Relaxed point defects in ZnBeSe2 (Pmn21)

Each is one defect in a periodic cell, named by the atoms that it adds and removes. Nearby atoms may have rearranged, and its site needn't be the most stable one. Unless it was free, the lattice is the bulk crystal's, which may come from another functional.

One interstitial Se atom (Be48Se97Zn48, charge -2), loosely relaxed in r2SCAN:
193
Lattice="-7.6062 0 6.2814 7.6062 0 6.2814 0 39.9109 0" pbc="T T T"
Zn 0.015 7.634 0.025
Be 0.005 33.379 0.036
Se -1.914 10.698 2.244
Se 1.899 10.692 2.246
Se -0.001 14.175 2.218
Se 0.004 20.337 2.23
Se -1.895 23.808 2.214
Se 1.905 23.812 2.215
Se -1.918 29.924 2.236
Se -0.058 33.264 2.248
Se 0.05 0.76 2.348
Se 1.908 29.945 2.251
Se -1.908 37.006 2.324
Se 1.82 4.596 2.403
Se -1.899 17.27 2.43
Se 1.903 17.268 2.43
Se 0.006 26.89 2.436
Se -1.873 4.425 2.458
Se -0.037 7.652 2.467
Se 1.654 36.642 2.615
Zn 0.051 3.056 3.144
Be -0.018 9.753 3.109
Zn 1.903 12.947 3.116
Zn -1.907 12.95 3.119
Be 0.001 16.205 3.098
Be -1.898 19.4 3.079
Be 1.905 19.398 3.078
Zn 0.005 22.623 3.118
Be -1.89 25.853 3.112
Be 1.908 25.861 3.111
Be 0.002 29.047 3.088
Zn -1.835 39.336 3.088
Zn 2.148 39.625 3.073
Be -1.898 6.512 3.181
Be 1.848 6.622 3.164
Zn -1.973 32.21 3.169
Zn 1.918 32.267 3.159
Zn -0.233 35.477 3.217
Zn -3.801 35.822 3.183
Zn 3.811 3.676 3.392
Se -5.699 6.457 5.402
Se -1.901 6.458 5.402
Se 1.895 6.491 5.396
Se 5.719 6.49 5.395
Se -3.801 9.927 5.392
Se -0.002 9.939 5.394
Se 3.805 9.932 5.392
Se -3.803 16.084 5.35
Se 0.002 16.083 5.351
Se 3.804 16.083 5.35
Se -5.7 19.561 5.37
Se -1.898 19.561 5.371
Se 1.905 19.561 5.37
Se 5.708 19.561 5.371
Se -5.697 25.726 5.365
Se -1.894 25.725 5.366
Se 1.911 25.727 5.364
Se 5.713 25.727 5.365
Se -3.796 29.216 5.379
Se 0.009 29.227 5.382
Se 3.808 29.222 5.373
Se -1.855 39.157 5.449
Se -3.792 2.86 5.508
Se -5.748 39.151 5.458
Se 1.928 39.176 5.458
Se 5.681 39.18 5.451
Se 0.009 2.905 5.55
Se -5.701 13.001 5.575
Se -1.902 13 5.575
Se 1.903 13 5.574
Se 5.705 13 5.574
Se -3.797 22.634 5.572
Se 0.008 22.632 5.571
Se 3.809 22.634 5.572
Se -5.69 32.304 5.602
Se -1.906 32.306 5.603
Se 1.918 32.32 5.598
Se 5.7 32.321 5.602
Se -3.798 35.514 5.579
Se -0.103 35.457 5.62
Se 3.799 35.475 5.551
Se 3.814 3.007 5.702
Zn 0.009 0.508 6.233
Be -5.701 10.852 6.234
Be -1.902 10.852 6.235
Be 1.905 10.852 6.232
Be 5.705 10.853 6.232
Be -3.802 14.041 6.246
Be 0.001 14.039 6.245
Be 3.804 14.041 6.245
Be -3.799 20.51 6.221
Be 0.004 20.508 6.221
Be 3.807 20.51 6.221
Be -5.699 23.702 6.243
Be -1.893 23.701 6.243
Be 1.908 23.702 6.243
Be 5.713 23.701 6.242
Be -1.899 30.193 6.249
Be 1.916 30.202 6.242
Be 5.704 30.201 6.237
Zn 1.86 36.791 6.193
Zn 5.742 36.789 6.179
Zn 3.806 0.54 6.264
Zn -5.648 4.134 6.299
Zn -1.936 4.135 6.296
Zn 1.861 4.206 6.344
Zn -3.8 7.624 6.31
Zn -0.009 7.631 6.309
Zn 3.807 7.627 6.308
Zn -5.703 17.282 6.257
Zn -1.901 17.281 6.256
Zn 1.903 17.281 6.257
Zn 5.706 17.281 6.256
Zn -3.794 26.97 6.264
Zn 0.009 26.973 6.26
Zn 3.812 26.973 6.26
Be -5.691 30.193 6.254
Be -3.8 33.409 6.293
Be 0.006 33.379 6.313
Be 3.808 33.416 6.32
Zn 5.763 4.209 6.351
Zn -3.803 0.47 6.484
Zn -5.648 36.86 6.537
Zn -1.954 36.866 6.542
Se -3.784 38.535 8.068
Se -1.894 10.693 8.527
Se 1.918 10.696 8.525
Se -3.802 14.178 8.499
Se 0.003 14.175 8.499
Se 3.804 14.184 8.498
Se -3.8 20.34 8.512
Se 0.002 20.337 8.511
Se 3.806 20.339 8.512
Se -1.896 23.813 8.495
Se 1.904 23.806 8.496
Se -1.893 29.949 8.528
Se 1.934 29.923 8.523
Se 0.068 33.257 8.525
Se -3.799 33.374 8.508
Se 3.809 33.482 8.549
Se -0.057 0.772 8.631
Se 1.903 37.002 8.617
Se 3.795 0.719 8.667
Se 1.887 4.43 8.734
Se -1.806 4.587 8.684
Se -1.899 17.268 8.711
Se 1.902 17.27 8.712
Se -3.795 26.884 8.719
Se 0.01 26.891 8.719
Se 3.812 26.861 8.716
Se -3.836 1.577 8.783
Se -3.799 7.627 8.754
Se 0.045 7.649 8.751
Se 3.809 7.583 8.75
Se -1.652 36.618 8.899
Zn -0.029 3.065 9.438
Zn 3.806 3.053 9.394
Be -1.841 6.616 9.445
Be -3.8 9.735 9.386
Be 3.806 9.709 9.389
Be 0.023 9.751 9.391
Zn -1.901 12.947 9.398
Zn 1.908 12.95 9.4
Be -3.802 16.207 9.379
Be 0.001 16.205 9.379
Be 3.804 16.211 9.378
Be -1.9 19.399 9.36
Be 1.904 19.4 9.36
Zn -3.799 22.628 9.4
Zn 0.002 22.623 9.4
Zn 3.807 22.626 9.4
Be -1.892 25.861 9.393
Be 1.906 25.852 9.393
Be -3.794 29.04 9.364
Be 0.01 29.048 9.369
Be 3.812 29.005 9.366
Zn -1.909 32.27 9.442
Zn -3.805 35.693 9.385
Zn 1.82 39.332 9.378
Zn -2.179 39.707 9.365
Be 1.91 6.515 9.462
Zn 1.985 32.212 9.451
Zn 0.234 35.462 9.505
Se 0.002 16.083 11.632
Se 0.006 9.94 11.675
Se 0.009 29.229 11.663
Se 0.008 2.908 11.841
Se 0.007 22.632 11.853
Se 0.105 35.456 11.906
Zn -0.008 0.509 12.514
Be 0.001 14.039 12.526
Be 0.004 20.508 12.503
Zn 0.008 26.975 12.541

One interstitial Se atom (Be48Se97Zn48, charge -1, atomic moments summing to 0.7 μB), loosely relaxed in r2SCAN:
193
Lattice="-7.6062 0 6.2814 7.6062 0 6.2814 0 39.9109 0" pbc="T T T"
Zn 0.023 7.635 0.032
Zn 0.068 0.553 0.058
Se 0.004 14.169 2.224
Se 0.002 20.336 2.23
Se -1.905 23.808 2.206
Se 1.897 23.818 2.206
Se 1.869 29.934 2.217
Se -1.934 29.951 2.219
Se -0.071 33.328 2.217
Se -1.904 10.691 2.25
Se 1.907 10.679 2.251
Se -1.982 37.031 2.323
Se 0.142 0.705 2.441
Se 1.835 4.58 2.417
Se -1.899 17.265 2.432
Se 1.904 17.265 2.431
Se -0.018 26.89 2.423
Se -1.834 4.406 2.469
Se -0.022 7.638 2.476
Se 1.657 36.796 2.502
Be -0.01 9.753 3.115
Zn 1.906 12.948 3.123
Zn -1.903 12.957 3.126
Be 0.003 16.206 3.102
Be -1.901 19.397 3.08
Be 1.903 19.396 3.081
Zn -0.001 22.618 3.115
Be -1.912 25.846 3.097
Be 1.893 25.859 3.097
Be -0.025 29.03 3.068
Zn -1.976 32.219 3.143
Zn 3.613 35.541 3.115
Zn -0.226 35.563 3.115
Zn 2.174 39.331 3.147
Zn -1.808 39.361 3.107
Zn 0.085 3.044 3.173
Zn -3.761 3.1 3.165
Be -1.879 6.514 3.19
Be 1.864 6.623 3.177
Zn 1.834 32.197 3.151
Zn 3.817 3.641 3.35
Se -5.689 6.45 5.407
Se -1.891 6.444 5.411
Se 1.903 6.479 5.404
Se 5.726 6.474 5.404
Se -3.795 9.915 5.402
Se 0.003 9.921 5.403
Se 3.811 9.917 5.403
Se -3.801 16.079 5.355
Se 0.001 16.076 5.355
Se 3.805 16.078 5.354
Se -5.705 19.561 5.372
Se -1.902 19.561 5.37
Se 1.901 19.56 5.372
Se 5.704 19.56 5.37
Se -5.71 25.736 5.352
Se -1.908 25.732 5.351
Se 1.897 25.736 5.352
Se 5.698 25.733 5.35
Se -3.818 29.231 5.359
Se -0.021 29.234 5.359
Se 3.789 29.235 5.352
Se -3.77 2.852 5.548
Se -3.84 35.514 5.534
Se -0.029 35.46 5.519
Se 3.769 35.497 5.536
Se -1.81 39.152 5.49
Se 1.971 39.168 5.548
Se 5.769 39.231 5.514
Se 0.029 2.906 5.575
Se -5.699 12.991 5.58
Se -1.899 12.993 5.582
Se 1.906 12.991 5.579
Se 5.709 12.993 5.579
Se -3.808 22.635 5.568
Se -0.005 22.634 5.568
Se 3.799 22.636 5.568
Se -5.731 32.317 5.567
Se -1.929 32.326 5.58
Se 1.887 32.321 5.584
Se 5.671 32.335 5.566
Se -5.65 39.168 5.581
Se 3.836 2.984 5.668
Be -5.697 10.852 6.241
Be -1.896 10.854 6.241
Be 1.909 10.852 6.24
Be 5.711 10.854 6.239
Be 3.807 14.04 6.249
Be -3.804 20.506 6.222
Be -0.001 20.504 6.222
Be 3.802 20.506 6.221
Be -5.71 23.7 6.235
Be -1.906 23.698 6.236
Be 1.895 23.699 6.235
Be 5.701 23.697 6.235
Zn -3.806 26.966 6.246
Zn -0.006 26.966 6.246
Zn 3.8 26.968 6.244
Be -5.725 30.184 6.218
Be -1.922 30.193 6.228
Be 1.889 30.185 6.217
Be 5.681 30.198 6.215
Zn 5.683 36.84 6.176
Zn 0.054 0.544 6.275
Zn 3.855 0.566 6.298
Zn -5.621 4.161 6.313
Zn -1.914 4.153 6.306
Zn 1.894 4.213 6.339
Zn -3.793 7.628 6.315
Zn 0 7.633 6.32
Zn 3.815 7.63 6.315
Be -3.8 14.04 6.251
Be 0.004 14.038 6.252
Zn -5.704 17.281 6.257
Zn -1.9 17.281 6.258
Zn 1.903 17.28 6.257
Zn 5.706 17.281 6.258
Be -3.839 33.391 6.261
Be -0.015 33.382 6.281
Be 3.781 33.409 6.291
Be 7.575 33.372 6.284
Zn -1.903 36.791 6.331
Zn 1.861 36.811 6.255
Zn 5.764 4.22 6.36
Zn -5.703 36.836 6.411
Zn -3.715 0.466 6.527
Se -3.365 38.517 8.371
Se -1.89 10.68 8.532
Se 1.923 10.681 8.531
Se -3.799 14.17 8.504
Se 0.006 14.168 8.506
Se 3.806 14.177 8.502
Se -3.803 20.339 8.512
Se -0.001 20.338 8.512
Se 3.802 20.335 8.511
Se -1.904 23.815 8.488
Se 1.898 23.813 8.487
Se 1.905 29.94 8.497
Se -1.915 29.97 8.51
Se -3.889 33.298 8.479
Se 0.04 33.328 8.504
Se 3.779 33.475 8.516
Se 3.852 0.755 8.702
Se 0.086 0.853 8.681
Se -1.79 4.545 8.703
Se 1.946 4.454 8.733
Se -1.9 17.263 8.713
Se 1.903 17.266 8.712
Se -3.81 26.896 8.703
Se -0.008 26.901 8.704
Se 3.794 26.882 8.702
Se -1.856 36.342 8.686
Se 1.832 37.054 8.666
Se -3.94 1.475 8.787
Se -3.789 7.612 8.759
Se 0.045 7.63 8.761
Se 3.83 7.581 8.758
Be -3.818 29.04 9.345
Be -0.014 29.045 9.348
Be 3.79 29.017 9.348
Be -3.793 9.734 9.395
Be 0.024 9.748 9.396
Be 3.818 9.717 9.397
Zn -1.898 12.948 9.404
Zn 1.911 12.949 9.406
Be -3.801 16.206 9.384
Be 0.003 16.205 9.383
Be 3.805 16.21 9.384
Be -1.901 19.396 9.361
Be 1.901 19.397 9.363
Zn -3.806 22.621 9.396
Zn -0.002 22.619 9.396
Zn 3.8 22.616 9.396
Be -1.908 25.857 9.377
Be 1.891 25.853 9.379
Zn 1.934 32.205 9.412
Zn -1.925 32.275 9.404
Zn 3.737 35.778 9.414
Zn -2.026 0.138 9.528
Zn 0.055 3.15 9.488
Be 1.933 6.542 9.468
Be -1.843 6.601 9.455
Zn 0.179 35.541 9.519
Zn 1.926 39.38 9.48
Se 0.001 16.076 11.636
Se -0.022 29.235 11.639
Se 0.01 9.922 11.684
Se -0.004 22.634 11.849
Se 0.036 2.91 11.883
Se 0.017 35.486 11.887
Be 0.004 14.038 12.533
Be -0.002 20.504 12.503
Zn -0.008 26.966 12.528

One interstitial Zn atom (Be48Se96Zn49, charge +2), relaxed in r2SCAN:
193
Lattice="-7.6062 0 6.2814 7.6062 0 6.2814 0 39.9109 0" pbc="T T T"
Zn -0.004 7.663 0.031
Be -0.009 33.369 0.009
Zn -0.004 0.579 0.107
Se 0 14.148 2.222
Se 0 20.344 2.233
Se -1.902 23.842 2.213
Se 1.901 23.841 2.213
Se -1.901 30.013 2.239
Se 1.901 30.008 2.237
Se 0.012 33.471 2.236
Se -1.904 10.641 2.253
Se 1.902 10.639 2.253
Se -1.905 4.383 2.433
Se 1.867 4.381 2.434
Se -1.901 17.258 2.432
Se 1.901 17.259 2.432
Se -0.001 26.941 2.433
Se 1.938 37.073 2.437
Se -0.045 0.755 2.499
Se -0.003 7.542 2.47
Se -1.898 37.045 2.46
Be -0.001 9.724 3.108
Zn -1.902 12.956 3.127
Zn 1.903 12.955 3.126
Be 0 16.205 3.105
Be -1.902 19.397 3.086
Be 1.901 19.397 3.086
Zn -0.001 22.617 3.116
Be -1.902 25.866 3.102
Be 1.901 25.865 3.102
Be -0.001 29.049 3.095
Zn -3.804 35.7 3.142
Zn -3.804 3.13 3.163
Zn -0.027 3.124 3.221
Be -1.902 6.528 3.173
Be 1.892 6.533 3.178
Zn -1.902 32.239 3.152
Zn 1.903 32.224 3.164
Zn 3.803 35.627 3.217
Zn -0.074 35.657 3.151
Zn -1.939 39.357 3.202
Zn 3.802 3.294 3.25
Zn 1.814 39.431 3.294
Se -5.71 6.443 5.398
Se -1.896 6.443 5.398
Se 1.898 6.423 5.4
Se 5.707 6.423 5.4
Se -3.803 9.888 5.397
Se 0.002 9.894 5.395
Se 3.803 9.883 5.398
Se -3.803 16.062 5.356
Se 0 16.062 5.356
Se 3.803 16.063 5.356
Se -5.705 19.56 5.376
Se -1.902 19.56 5.376
Se 1.901 19.56 5.376
Se 5.705 19.56 5.376
Se -5.704 25.757 5.354
Se -1.902 25.757 5.354
Se 1.901 25.756 5.354
Se 5.705 25.756 5.354
Se -3.803 29.267 5.379
Se 0 29.264 5.38
Se 3.803 29.26 5.381
Se 0.066 35.519 5.545
Se -0.001 2.858 5.607
Se 3.803 2.866 5.591
Se -3.804 2.995 5.57
Se -5.705 12.964 5.582
Se -1.902 12.964 5.582
Se 1.903 12.964 5.581
Se 5.703 12.964 5.581
Se -3.804 22.648 5.572
Se -0.001 22.648 5.571
Se 3.802 22.648 5.572
Se -5.708 32.375 5.592
Se -1.899 32.375 5.592
Se 1.909 32.366 5.599
Se 5.697 32.367 5.6
Se -3.803 35.523 5.564
Se 3.802 35.539 5.599
Se -5.681 39.155 5.642
Se -1.927 39.155 5.644
Se 1.89 39.174 5.647
Se 5.714 39.174 5.646
Zn -3.804 0.771 6.238
Be -5.705 10.849 6.248
Be -1.902 10.849 6.247
Be 1.903 10.85 6.247
Be 5.702 10.85 6.247
Be -3.804 20.501 6.225
Be -0.001 20.502 6.225
Be 3.803 20.501 6.225
Be -5.705 23.694 6.244
Be -1.902 23.694 6.244
Be 1.901 23.693 6.244
Be 5.704 23.694 6.244
Be -5.706 30.18 6.231
Be -1.901 30.18 6.23
Be 1.903 30.175 6.233
Be 5.703 30.176 6.232
Zn 3.802 0.574 6.346
Zn -5.75 4.243 6.313
Zn -1.857 4.243 6.313
Zn 1.898 4.211 6.314
Zn 5.708 4.211 6.314
Zn 3.803 7.645 6.313
Zn -3.803 7.654 6.316
Zn 0.003 7.664 6.312
Be -3.803 14.033 6.25
Be 0 14.032 6.251
Be 3.803 14.034 6.25
Zn -5.705 17.278 6.258
Zn -1.902 17.278 6.258
Zn 1.901 17.278 6.258
Zn 5.704 17.278 6.258
Zn -3.803 26.941 6.26
Zn 0 26.938 6.261
Zn 3.803 26.936 6.262
Be -3.803 33.372 6.301
Be 0.009 33.37 6.29
Be 3.802 33.385 6.313
Zn -5.772 36.719 6.271
Zn -1.835 36.718 6.272
Zn 1.921 36.84 6.341
Zn 5.683 36.841 6.341
Zn 0.002 0.579 6.388
Zn -3.804 38.384 7.558
Se -1.903 10.639 8.534
Se 1.903 10.642 8.534
Se -3.803 14.15 8.502
Se -0.001 14.148 8.503
Se 3.803 14.15 8.502
Se -3.803 20.344 8.514
Se 0 20.344 8.515
Se 3.803 20.344 8.514
Se -1.902 23.841 8.494
Se 1.902 23.842 8.494
Se -1.901 30.008 8.518
Se 1.9 30.014 8.521
Se -3.803 33.458 8.528
Se -0.013 33.471 8.517
Se 3.803 33.478 8.536
Se -3.804 0.712 8.744
Se 3.802 0.757 8.75
Se -1.869 4.381 8.716
Se 1.903 4.383 8.715
Se -1.901 17.259 8.713
Se 1.901 17.259 8.714
Se -3.803 26.941 8.714
Se 0 26.941 8.715
Se 3.803 26.943 8.715
Se 1.897 37.045 8.741
Se -1.939 37.073 8.718
Se 0.042 0.754 8.78
Se -3.804 7.53 8.755
Se 0.002 7.542 8.752
Se 3.803 7.536 8.753
Be -3.803 9.717 9.391
Be 0.001 9.724 9.389
Be 3.803 9.719 9.39
Zn -1.903 12.955 9.408
Zn 1.902 12.956 9.408
Be -3.803 16.207 9.387
Be 0 16.205 9.387
Be 3.803 16.207 9.387
Be -1.902 19.398 9.368
Be 1.901 19.397 9.368
Zn -3.803 22.617 9.398
Zn 0 22.617 9.398
Zn 3.803 22.617 9.398
Be -1.902 25.865 9.383
Be 1.901 25.866 9.384
Be -3.803 29.047 9.376
Be 0 29.049 9.377
Be 3.803 29.052 9.376
Zn -1.903 32.223 9.446
Zn 1.902 32.239 9.433
Zn 0.072 35.657 9.432
Zn 0.025 3.123 9.502
Be -1.894 6.533 9.46
Be 1.901 6.528 9.454
Zn 1.936 39.356 9.481
Zn -1.817 39.43 9.575
Se 0 16.062 11.637
Se -0.002 9.894 11.676
Se 0 29.264 11.662
Se -0.068 35.519 11.826
Se 0 2.858 11.887
Se 0 22.649 11.853
Be -0.001 14.032 12.532
Be 0 20.502 12.506
Zn 0 26.938 12.542

One interstitial Zn atom (Be48Se96Zn49, charge +1, atomic moments summing to 0.7 μB), relaxed in r2SCAN:
193
Lattice="-7.6062 0 6.2814 7.6062 0 6.2814 0 39.9109 0" pbc="T T T"
Zn -0.005 7.637 0.032
Be -0.004 33.385 0.033
Zn -0.016 0.591 0.057
Se -0.001 14.147 2.225
Se 0 20.345 2.235
Se -1.902 23.84 2.213
Se 1.901 23.84 2.213
Se -1.905 30.011 2.247
Se 1.903 30.017 2.249
Se -1.902 10.64 2.252
Se 1.901 10.639 2.251
Se -0.003 33.454 2.258
Se -1.9 4.387 2.432
Se 1.89 4.392 2.434
Se -1.901 17.258 2.436
Se 1.901 17.258 2.436
Se 0 26.94 2.433
Se -1.905 37.044 2.448
Se -0.014 0.766 2.452
Se -0.002 7.546 2.473
Se 1.847 37.016 2.498
Be -0.001 9.71 3.111
Zn -1.903 12.94 3.127
Zn 1.902 12.94 3.127
Be 0 16.199 3.106
Be -1.902 19.397 3.086
Be 1.901 19.397 3.086
Zn 0 22.624 3.118
Be -1.901 25.871 3.104
Be 1.901 25.872 3.104
Be 0 29.061 3.095
Zn -3.804 3.118 3.168
Zn -0.006 3.116 3.196
Zn 3.802 3.183 3.215
Be -1.902 6.514 3.17
Be 1.898 6.519 3.174
Zn -1.914 32.255 3.163
Zn 1.909 32.262 3.17
Zn -3.804 35.73 3.159
Zn -0.09 35.655 3.193
Zn 3.803 35.684 3.192
Zn -1.906 39.367 3.166
Zn 1.847 39.405 3.25
Se -5.709 6.444 5.394
Se -1.898 6.444 5.394
Se 1.902 6.429 5.398
Se 5.703 6.429 5.398
Se -3.803 9.885 5.399
Se 0.001 9.888 5.4
Se 3.803 9.884 5.4
Se -3.803 16.062 5.357
Se 0 16.062 5.358
Se 3.803 16.063 5.357
Se -5.705 19.559 5.376
Se -1.902 19.559 5.376
Se 1.901 19.559 5.377
Se 5.704 19.559 5.377
Se -5.705 25.756 5.357
Se -1.902 25.756 5.357
Se 1.901 25.755 5.357
Se 5.704 25.755 5.357
Se -3.804 29.265 5.381
Se -0.001 29.267 5.383
Se 3.802 29.264 5.381
Se -0.001 2.891 5.587
Se 3.803 2.877 5.591
Se -3.804 2.959 5.571
Se -5.705 12.965 5.585
Se -1.902 12.965 5.585
Se 1.902 12.966 5.585
Se 5.704 12.965 5.585
Se -3.803 22.645 5.574
Se -0.001 22.645 5.574
Se 3.803 22.645 5.574
Se -5.708 32.364 5.607
Se -1.9 32.364 5.607
Se 1.906 32.366 5.61
Se 5.7 32.366 5.611
Se -3.804 35.517 5.568
Se 0.016 35.516 5.588
Se 3.803 35.534 5.587
Se -5.729 39.192 5.578
Se -1.879 39.192 5.577
Se 1.902 39.173 5.62
Se 5.703 39.172 5.621
Zn -3.803 0.688 6.234
Be -5.705 10.84 6.244
Be -1.902 10.84 6.244
Be 1.902 10.84 6.244
Be 5.703 10.84 6.244
Be -3.803 20.503 6.226
Be -0.001 20.503 6.226
Be 3.803 20.503 6.226
Be -5.705 23.701 6.243
Be -1.902 23.701 6.243
Be 1.901 23.7 6.243
Be 5.705 23.7 6.243
Be -5.704 30.194 6.242
Be -1.903 30.194 6.241
Be 1.903 30.194 6.24
Be 5.702 30.194 6.24
Zn 0.014 0.591 6.338
Zn 3.803 0.57 6.342
Zn -5.725 4.227 6.314
Zn -1.882 4.227 6.314
Zn 1.902 4.202 6.312
Zn 5.703 4.202 6.312
Zn -3.804 7.634 6.314
Zn 0.004 7.637 6.313
Zn 3.803 7.631 6.313
Be -3.803 14.029 6.253
Be 0 14.028 6.253
Be 3.803 14.029 6.253
Zn -5.705 17.276 6.26
Zn -1.902 17.276 6.26
Zn 1.901 17.277 6.26
Zn 5.704 17.276 6.26
Zn -3.804 26.961 6.256
Zn 0 26.962 6.256
Zn 3.803 26.96 6.257
Be -3.804 33.386 6.305
Be 0.003 33.385 6.315
Be 3.803 33.401 6.316
Zn -5.734 36.791 6.319
Zn -1.872 36.79 6.319
Zn 1.906 36.829 6.331
Zn 5.7 36.829 6.331
Zn -3.803 38.29 7.543
Se -1.902 10.639 8.533
Se 1.901 10.64 8.533
Se -3.803 14.148 8.506
Se 0 14.147 8.507
Se 3.803 14.148 8.506
Se -3.803 20.345 8.517
Se 0 20.345 8.517
Se 3.803 20.345 8.517
Se -1.902 23.84 8.495
Se 1.901 23.84 8.494
Se -1.903 30.017 8.53
Se 1.904 30.011 8.529
Se -3.803 33.475 8.531
Se 0.002 33.454 8.54
Se 3.803 33.489 8.542
Se -3.804 0.762 8.732
Se 0.013 0.766 8.733
Se 3.803 0.758 8.74
Se -1.891 4.392 8.715
Se 1.899 4.387 8.714
Se -1.902 17.258 8.717
Se 1.901 17.258 8.717
Se -3.804 26.937 8.715
Se -0.001 26.94 8.714
Se 3.803 26.934 8.715
Se 1.904 37.044 8.73
Se -3.804 7.543 8.754
Se 0.001 7.545 8.755
Se 3.803 7.543 8.754
Se -1.847 37.016 8.78
Be -3.803 9.709 9.392
Be 0 9.71 9.393
Be 3.803 9.708 9.392
Zn -1.902 12.94 9.409
Zn 1.902 12.94 9.409
Be -3.803 16.2 9.387
Be -0.001 16.199 9.387
Be 3.803 16.201 9.387
Be -1.902 19.397 9.368
Be 1.901 19.397 9.368
Zn -3.803 22.624 9.399
Zn 0 22.624 9.399
Zn 3.803 22.624 9.399
Be -1.902 25.872 9.385
Be 1.9 25.871 9.385
Be -3.803 29.058 9.375
Be -0.001 29.061 9.376
Be 3.803 29.054 9.374
Zn 1.913 32.255 9.445
Zn 1.905 39.367 9.448
Zn 0.005 3.116 9.477
Be -1.899 6.519 9.456
Be 1.901 6.514 9.451
Zn -1.91 32.262 9.452
Zn 0.089 35.655 9.475
Zn -1.849 39.406 9.531
Se 0 16.062 11.639
Se -0.002 9.888 11.681
Se 0 29.267 11.664
Se 0 2.891 11.869
Se 0 22.645 11.856
Se -0.016 35.516 11.87
Be -0.001 14.029 12.535
Be 0 20.503 12.508
Zn -0.001 26.962 12.537
